Relaxed surfaces of Li2Si6O13 (P21/c)

Miller indices refer to the conventional cell with roughly a = 17.7 Å, b = 6.4 Å, c = 4.9 Å, beta = 99.2°. A slab's termination, or an adsorbate's site, needn't be the most stable one. Unless it was free, the lattice is the bulk crystal's, which may come from another functional.

A (11-1) slab (12 Li, 78 O and 36 Si atoms), relaxed in r2SCAN with the first 44 atoms held:
126
Lattice="7.8924 0 0 -1.062 17.7252 0 0 0 25.3703" pbc="T T F"
O 5.059 16.642 10.684
O 0.564 1.957 10.858
Li 1.705 10.133 11.005
O 0.999 13.76 11.028
O 5.765 8.258 11.337
O 4.818 11.112 11.438
Si 1.362 7.309 11.653
O 1.669 5.719 11.8
O 2.57 8.303 11.928
Li 6.726 10.198 11.851
Si 5.115 4.695 12.05
O 2.747 16.74 11.972
Si 4.354 16.853 12.121
O 5.619 3.178 12.24
O 6.288 5.759 12.33
O 6.599 13.859 12.331
Si 1.089 1.971 12.388
Si 0.299 14.128 12.437
Si 6.384 7.374 12.501
O 2.102 3.204 12.578
O 1.826 0.582 12.685
O 5.772 0.582 12.685
O 0.11 7.682 12.665
O 2.48 11.208 12.705
O 0.488 15.686 12.792
Si 2.291 4.762 12.934
Si 4.099 11.516 12.869
O 3.884 5.031 13.04
O 4.195 13.131 13.04
Si 1.501 16.919 12.982
O 4.864 15.711 13.13
Si 6.129 2.037 13.25
Si 5.367 14.195 13.32
O 7.735 2.15 13.398
O 0.021 10.587 13.442
Li 3.757 8.692 13.519
O 0.921 13.171 13.57
Si 1.228 11.581 13.717
O 5.665 7.778 13.932
O 4.718 10.632 14.034
O 1.591 5.13 14.342
Li 0.885 8.757 14.365
O 2.026 16.933 14.512
O 5.424 2.248 14.686
O 4.134 13.514 7.066
Li 6.165 9.743 7.291
O 1.602 8.135 7.51
O -0.122 10.541 7.731
Li 1.648 10 7.863
O 2.568 1.408 8.009
O 4.647 5.436 7.961
O 5.701 7.984 8.117
O 5.699 16.32 8.231
Si 4.581 6.98 8.389
Si 3.419 13.726 8.399
O 1.387 5.599 8.465
O 1.787 13.39 8.468
O 4.875 2.842 8.601
O 0.873 2.976 8.652
Si 1.705 7.235 8.747
O 4.858 0.259 8.846
Si 0.416 4.43 8.79
Si 3.899 1.539 8.885
Si -0.784 16.505 8.885
Si 5.186 4.331 9.046
O 5.564 10.784 8.98
O 3.378 15.309 9.032
O 6.795 4.693 9.061
Si 7.197 11.141 9.077
O 0.764 0.205 9.18
O -0.643 12.769 9.25
O 0.126 15.297 9.166
Si 4.363 16.522 9.184
O 3.301 7.219 9.297
Si 1.546 1.65 9.471
Si 0.607 13.733 9.456
O 3.068 10.247 9.654
O 3.968 12.85 9.703
Li 6.946 8.623 9.82
Si 4.27 11.28 9.855
O 0.8 7.488 10.096
O 3.036 1.768 10.271
O -0.111 10.36 10.367
O 4.635 4.783 10.483
Li 3.931 8.731 10.71
Li 6.552 10.159 14.66
O 5.848 14.107 14.887
O 2.702 8.53 15.003
O -0.445 17.122 15.1
O 1.791 11.402 15.275
Si 6.213 7.61 15.516
Li 3.537 10.267 15.55
O 6.515 6.04 15.668
O -0.478 8.643 15.716
Si 1.983 5.157 15.915
Si 1.044 17.24 15.899
O 3.234 6.121 16.121
O 7.181 11.671 16.073
O 2.888 0.959 16.19
Si 6.12 2.368 16.187
O 2.464 3.593 16.204
O 7.104 3.58 16.339
Si 3.286 7.749 16.293
O 3.688 14.197 16.31
Si 5.297 14.559 16.324
O 4.918 8.105 16.39
O 6.687 0.906 16.524
Si 3.375 2.385 16.485
Si 6.583 17.351 16.486
Si 0.885 11.655 16.623
Si 2.174 14.459 16.58
O 1.718 15.914 16.718
O 5.607 16.048 16.769
O 0.803 5.5 16.902
O 1.204 13.291 16.905
Si 7.064 5.164 16.971
Si 5.902 11.909 16.982
O 4.784 2.57 17.14
O 4.782 10.906 17.253
O 5.836 13.454 17.41
O 0.022 17.482 17.361
Li 0.943 8.89 17.507
O 2.712 8.349 17.639
O 0.988 10.755 17.86
Li 4.318 9.147 18.079
O 6.349 5.376 18.304

A (010) slab (8 Li, 52 O and 24 Si atoms), relaxed in r2SCAN with the first 36 atoms held:
84
Lattice="4.8927 0 0 -1.7132 17.6742 0 0 0 25.456" pbc="T T F"
Si 2.139 1.407 10.483
Si 2.566 6.786 10.494
Li 3.118 9.651 10.495
Si 0.888 13.525 10.465
O 0.14 9.919 10.701
O 2.736 5.189 10.751
O 0.634 15.052 10.906
O 2.446 0 11.18
O 2.545 2.622 11.453
O 0.444 12.485 11.608
O 3.04 7.756 11.658
Si 2.291 4.149 11.895
Li 0.062 8.023 11.864
Si 0.614 10.888 11.865
Si 1.041 16.267 11.877
O 0.734 4.409 12.233
O 2.204 10.594 12.205
O 2.614 16.165 12.221
O 3.18 4.409 13.223
O 0.168 16.165 13.235
O -0.243 10.594 13.251
Si -0.155 4.149 13.561
Li 2.508 8.023 13.592
Si 3.06 10.888 13.591
Si -1.406 16.267 13.579
O 0.594 7.756 13.798
O 2.89 12.485 13.848
O 0.099 2.622 14.003
O 0 0 14.276
O 3.081 15.052 14.55
O 0.289 5.189 14.705
O 2.586 9.919 14.755
Si 4.585 1.407 14.973
Si 0.119 6.786 14.962
Li 0.671 9.651 14.961
Si 3.335 13.525 14.991
O 3.1 4.589 6.711
O 0.404 16.247 6.943
O -0.029 10.711 7.175
Si 4.316 4.216 7.534
O 2.896 12.527 7.642
Si -0.947 16.373 7.611
Li 2.538 8.129 7.654
Si 3.468 11.017 7.721
O -0.015 2.729 7.782
O 0.705 7.871 7.789
O 0.01 0.065 7.93
O 3.124 15.15 8.255
O 0.286 5.236 8.412
Li 0.746 9.668 8.538
O 2.632 9.974 8.551
Si 4.577 1.44 8.707
Si 0.145 6.828 8.804
Si 3.334 13.623 8.75
O 3.025 1.489 9.131
O 3.425 7.092 9.121
O -0.024 13.311 9.144
O 0.584 1.496 10.058
O 2.443 13.354 10.078
O 0.95 6.989 10.242
O 3.397 6.989 15.214
O 3.03 1.496 15.398
O -0.003 13.354 15.378
O 0.578 1.489 16.325
O 0.979 7.092 16.335
O 2.422 13.311 16.312
Si 2.131 1.44 16.749
Si 2.591 6.828 16.652
Si 0.888 13.623 16.706
Li 3.192 9.668 16.918
O 0.185 9.974 16.905
O 2.733 5.236 17.044
O 0.678 15.15 17.201
O 2.456 0.065 17.526
O 2.432 2.729 17.674
O 3.151 7.871 17.667
Si 1.022 11.017 17.735
Li 0.092 8.129 17.802
O 0.45 12.527 17.814
Si 1.499 16.373 17.845
Si 1.87 4.216 17.922
O 2.417 10.711 18.281
O 2.851 16.247 18.513
O 0.654 4.589 18.745

A (101) slab (20 Li, 130 O and 60 Si atoms), relaxed in r2SCAN with the first 74 atoms held:
210
Lattice="6.1929 0 0 0 37.0959 0 0 0 25.6107" pbc="T T F"
Si 2.411 12.046 10.861
Si 0.685 30.594 10.861
O 3.575 10.978 11.019
O 5.714 29.526 11.019
O 1.053 5.166 11.112
O 2.043 23.713 11.112
Si 3.793 1.99 11.194
O 2.823 3.271 11.175
Si 5.496 20.538 11.194
O 0.273 21.819 11.175
Si 3.811 14.642 11.399
Si 5.478 33.19 11.399
O 2.668 13.516 11.507
O 0.429 32.064 11.507
O 1.025 11.505 11.587
O 2.072 30.053 11.587
O 5.168 7.785 11.692
O 4.121 26.333 11.692
O 3.525 5.774 11.772
O 5.764 24.322 11.772
Si 2.382 4.648 11.88
Si 0.715 23.196 11.88
O 3.37 16.019 12.104
Si 2.4 17.3 12.086
O 5.92 34.567 12.104
Si 0.697 35.848 12.086
O 5.14 14.124 12.167
O 4.15 32.672 12.167
O 2.618 8.312 12.261
O 0.479 26.86 12.261
Si 3.782 7.244 12.419
Si 5.507 25.792 12.419
O 4.138 1.61 12.724
O 5.151 20.157 12.724
O 0 0 12.805
Li 0.684 8.406 12.849
Li 3.781 10.142 12.762
O 3.096 18.548 12.805
Li 2.412 26.954 12.849
Li 5.508 28.69 12.762
O 1.042 16.938 12.887
O 2.055 35.486 12.887
Si 0.685 11.304 13.192
Si 2.411 29.852 13.192
O 5.714 10.236 13.35
O 3.575 28.784 13.35
O 2.043 4.423 13.444
O 1.053 22.971 13.444
Si 5.496 1.248 13.525
O 0.273 2.529 13.507
Si 3.793 19.796 13.525
O 2.823 21.077 13.507
Si 5.478 13.9 13.73
Si 3.811 32.448 13.73
O 0.429 12.774 13.838
O 2.668 31.322 13.838
O 2.072 10.763 13.919
O 1.025 29.311 13.919
O 4.121 7.043 14.023
O 5.168 25.591 14.023
O 5.764 5.032 14.104
O 3.525 23.58 14.104
Si 0.715 3.906 14.211
Si 2.382 22.454 14.211
O 5.92 15.277 14.435
Si 0.697 16.558 14.417
O 3.37 33.825 14.435
Si 2.4 35.106 14.417
O 4.15 13.382 14.498
O 5.14 31.93 14.498
O 0.479 7.57 14.592
O 2.618 26.118 14.592
Si 5.507 6.502 14.75
Si 3.782 25.05 14.75
O 4.128 6.804 7.267
O 5.138 9.359 7.308
O 3.815 17.724 7.279
O 5.161 25.352 7.267
O 4.152 27.907 7.308
O 5.474 36.272 7.279
O 2.441 8.984 7.468
O 0.655 27.532 7.468
Si 3.888 8.47 7.676
Li 4.733 11.144 7.66
Si 5.401 27.018 7.676
Li 4.557 29.692 7.66
Si 0.038 0.374 7.798
O 5.601 1.866 7.83
Si 3.058 18.922 7.798
O 3.688 20.414 7.83
Li 0.732 9.273 7.875
Li 2.365 27.821 7.875
O 6.19 14.357 7.954
O 3.1 32.905 7.954
O 1.538 0.392 8.391
O 4.286 4.206 8.376
O 1.559 18.94 8.391
O 5.003 22.754 8.376
Si 3.937 5.784 8.459
Si 5.353 24.332 8.459
Si 5.415 3.106 8.85
O 0.604 3.952 8.817
Si 3.875 21.653 8.85
O 2.493 22.5 8.817
O 2.388 5.869 8.998
O 5.65 11.991 8.981
Si 0.538 13.146 9.038
O 0.709 24.417 8.998
O 3.639 30.539 8.981
Si 2.559 31.694 9.038
O 6.145 16.876 9.204
O 3.144 35.424 9.204
O 1.992 12.392 9.292
Si 5.782 15.287 9.265
O 1.105 30.94 9.292
Si 3.507 33.835 9.265
O 5.68 6.264 9.392
O 4.047 8.163 9.405
O 3.61 24.812 9.392
O 5.242 26.711 9.405
Si 0.938 5.351 9.528
Si 2.158 23.899 9.528
Si 0.813 18.162 9.629
Si 2.284 36.71 9.629
O 0.571 8.748 9.842
O 2.526 27.296 9.842
O 4.275 15.075 9.885
O 5.014 33.623 9.885
Si 5.493 7.885 10.094
Si 3.796 26.433 10.094
O 0.552 14.355 10.212
O 2.545 32.903 10.212
O 5.094 2.492 10.316
O 4.195 21.04 10.316
O 3.187 0.717 10.406
Li 2.427 9.05 10.381
O 6.102 19.265 10.406
Li 0.67 27.598 10.381
Li 5.422 11.045 10.515
Li 3.868 29.593 10.515
O 2.036 17.713 10.581
O 1.061 36.261 10.581
O 5.132 0.835 15.03
O 4.157 19.383 15.03
Li 2.325 7.503 15.096
Li 0.771 26.051 15.096
Li 5.523 9.498 15.23
O 0.091 17.831 15.205
Li 3.766 28.046 15.23
O 3.006 36.379 15.205
O 1.998 16.056 15.295
O 1.098 34.604 15.295
O 3.648 4.193 15.399
O 5.641 22.741 15.399
Si 2.397 10.663 15.517
Si 0.7 29.211 15.517
O 1.178 3.473 15.726
O 1.918 22.021 15.726
O 3.667 9.8 15.768
O 5.622 28.348 15.768
Si 3.909 0.386 15.982
Si 5.38 18.934 15.982
Si 4.035 13.197 16.083
Si 5.255 31.745 16.083
O 0.951 10.385 16.206
O 2.583 12.284 16.218
O 2.146 28.932 16.206
O 0.513 30.832 16.218
Si 2.685 3.261 16.346
O 5.088 6.156 16.319
Si 0.411 21.809 16.346
O 4.201 24.704 16.319
O 3.049 1.672 16.407
O 0.047 20.22 16.407
Si 3.634 5.402 16.573
O 2.554 6.557 16.63
O 5.484 12.679 16.613
Si 5.655 23.95 16.573
O 0.542 25.105 16.63
O 3.805 31.227 16.613
O 3.7 14.596 16.793
Si 2.318 15.442 16.761
O 5.589 33.144 16.793
Si 0.778 33.99 16.761
Si 0.84 12.764 17.151
O 1.19 14.342 17.234
O 4.634 18.156 17.22
Si 2.256 31.312 17.151
O 1.907 32.89 17.234
O 4.655 36.704 17.22
O 3.093 4.191 17.657
Li 3.828 9.275 17.736
O 0.003 22.739 17.657
Li 5.461 27.823 17.736
O 2.505 16.682 17.781
Si 3.135 18.174 17.813
O 0.592 35.23 17.781
Si 6.154 36.722 17.813
Si 0.792 10.078 17.934
Si 2.305 28.626 17.934
Li 1.636 7.404 17.951
Li 1.46 25.952 17.951
O 5.538 9.564 18.143
O 3.751 28.112 18.143
O 0.718 0.824 18.332
O 2.041 9.189 18.302
O 1.032 11.744 18.344
O 2.378 19.372 18.332
O 1.055 27.737 18.302
O 2.065 30.292 18.344
